Relaxed crystal structures

Pb2CoTaO6 (I4mm), relaxed in r2SCAN:
{"group": "I4mm", "cell": {"a": 5.495, "c": 9.08}, "sites": [["Pb", "4b", 0, 0.5, 0.275], ["Co", "2a", 0, 0, 0.0098], ["Ta", "2a", 0, 0, 0.4896], ["O", "8c", 0.2508, 0.2508, 0.9419], ["O", "2a", 0, 0, 0.2024], ["O", "2a", 0, 0, 0.6886]]}

Pb2CrTaO6 (Fm-3m), relaxed in r2SCAN:
{"group": "Fm-3m", "cell": {"a": 7.94}, "sites": [["Pb", "8c", 0.25, 0.25, 0.25], ["Cr", "4a", 0, 0, 0], ["Ta", "4b", 0.5, 0.5, 0.5], ["O", "24e", 0.25, 0, 0]]}

Pb2GaTaO6 (Fm-3m), no spin, relaxed in r2SCAN:
{"group": "Fm-3m", "cell": {"a": 7.941}, "sites": [["Pb", "8c", 0.25, 0.25, 0.25], ["Ga", "4a", 0, 0, 0], ["Ta", "4b", 0.5, 0.5, 0.5], ["O", "24e", 0.25, 0, 0]]}

Pb2MnHfO6 (Fm-3m), relaxed in r2SCAN:
{"group": "Fm-3m", "cell": {"a": 7.934}, "sites": [["Pb", "8c", 0.25, 0.25, 0.25], ["Mn", "4a", 0, 0, 0], ["Hf", "4b", 0.5, 0.5, 0.5], ["O", "24e", 0.2394, 0, 0]]}
